Relaxed surfaces of MnAsNdTe (Pmmn)

Miller indices refer to the conventional cell with roughly a = 4.5 Å, b = 4.2 Å, c = 11.5 Å. A slab's termination, or an adsorbate's site, needn't be the most stable one. Unless it was free, the lattice is the bulk crystal's, which may come from another functional.

A (001) slab (2 As, 2 Mn, 2 Nd and 2 Te atoms), relaxed in r2SCAN+rVV10:
8
Lattice="4.144 0 0 0 4.4348 0 0 0 24.6411" pbc="T T F"
Te 1.036 3.326 7.657
Nd 3.108 1.109 8.741
As 1.036 1.109 10.94
Mn 1.036 3.326 12.211
Mn 3.108 1.109 12.43
As 3.108 3.326 13.7
Nd 1.036 3.326 15.899
Te 3.108 1.109 16.987
